Relaxed structures from a DFT study of the reaction As4(g) → As4* (adsorption of a growth species) on clean GaAs(001)-β2(2×4)

They can include metastable forms and reference structures, such as a clean host or a free molecule. Learned potentials proposed many of the starting structures, and made any amorphous part.

A slab (As60Ga44H24), relaxed in r2SCAN+rVV10 with the first 56 atoms held:
128
Lattice="15.9741 0 0 0 15.9741 0 0 0 27.5" pbc="T T F"
H 0.833 0 6
H 3.16 0 6
H 7.154 0 6
H 8.82 0 6
H 11.147 0 6
H 15.141 0 6
H 3.16 3.994 6
H 4.827 3.994 6
H 7.154 3.994 6
H 11.147 3.994 6
H 12.814 3.994 6
H 15.141 3.994 6
H 0.833 7.987 6
H 3.16 7.987 6
H 7.154 7.987 6
H 8.82 7.987 6
H 11.147 7.987 6
H 15.141 7.987 6
H 3.16 11.981 6
H 4.827 11.981 6
H 7.154 11.981 6
H 11.147 11.981 6
H 12.814 11.981 6
H 15.141 11.981 6
As 1.997 0 6.994
As 5.99 0 6.994
As 9.984 0 6.994
As 13.977 0 6.994
As 1.997 3.994 6.994
As 5.99 3.994 6.994
As 9.984 3.994 6.994
As 13.977 3.994 6.994
As 1.997 7.987 6.994
As 5.99 7.987 6.994
As 9.984 7.987 6.994
As 13.977 7.987 6.994
As 1.997 11.981 6.994
As 5.99 11.981 6.994
As 9.984 11.981 6.994
As 13.977 11.981 6.994
Ga 1.997 1.997 8.406
Ga 5.99 1.997 8.406
Ga 9.984 1.997 8.406
Ga 13.977 1.997 8.406
Ga 1.997 5.99 8.406
Ga 5.99 5.99 8.406
Ga 9.984 5.99 8.406
Ga 13.977 5.99 8.406
Ga 1.997 9.984 8.406
Ga 5.99 9.984 8.406
Ga 9.984 9.984 8.406
Ga 13.977 9.984 8.406
Ga 1.997 13.977 8.406
Ga 5.99 13.977 8.406
Ga 9.984 13.977 8.406
Ga 13.977 13.977 8.406
As 4.014 2.002 9.806
As 11.972 1.96 9.76
As 0.046 2.074 9.757
As 8.005 2.072 9.803
As 8.004 5.913 9.805
As 4.015 5.984 9.808
As 4.015 9.996 9.811
As 11.971 9.952 9.763
As 0.047 10.065 9.76
As 8.004 10.066 9.808
As 8.004 13.894 9.81
As 4.016 13.963 9.813
As 12.047 5.993 9.904
As 15.955 5.954 9.896
As 15.956 13.938 9.898
As 12.046 13.978 9.907
Ga 8.052 7.989 11.079
Ga 8.053 15.971 11.078
Ga 12.329 0.073 11.235
Ga 15.786 0.103 11.161
Ga 4.079 7.989 11.16
Ga 12.33 8.063 11.234
Ga 15.787 8.093 11.162
Ga 4.078 15.972 11.159
Ga 12.205 3.889 11.264
Ga 15.916 3.921 11.343
Ga 4.098 3.992 11.274
Ga 8.052 3.991 11.338
Ga 12.201 11.876 11.278
Ga 4.105 11.979 11.297
Ga 15.922 11.908 11.354
Ga 8.048 11.978 11.359
As 10.146 0.001 12.429
As 10.147 7.994 12.428
As 1.95 0.008 12.451
As 1.951 8.002 12.452
As 6.086 7.991 12.475
As 6.085 15.968 12.473
As 2.085 3.989 12.744
As 14.078 0.736 12.816
As 14.036 3.274 12.809
As 6.061 3.99 12.822
As 10.091 3.982 12.754
As 14.079 8.721 12.818
As 14.037 11.259 12.816
As 2.094 11.976 12.773
As 10.081 11.97 12.788
As 6.063 11.977 12.864
Ga 2.674 1.859 13.809
Ga 9.467 1.857 13.807
Ga 2.666 6.132 13.79
Ga 9.475 6.121 13.789
Ga 2.686 9.835 13.831
Ga 9.457 9.83 13.831
Ga 2.677 14.13 13.811
Ga 9.463 14.122 13.814
Ga 6.076 1.805 14.092
Ga 6.075 6.174 14.088
Ga 6.078 9.775 14.131
Ga 6.076 14.179 14.121
As 4.13 1.288 15.6
As 8.021 1.289 15.609
As 4.122 6.687 15.588
As 8.027 6.674 15.596
As 4.129 9.194 15.623
As 8.024 9.185 15.629
As 4.122 14.755 15.608
As 8.025 14.752 15.617
As 5.286 11.978 17.401
As 7.709 11.969 17.612
As 6.342 10.751 19.203
As 6.352 13.199 19.201
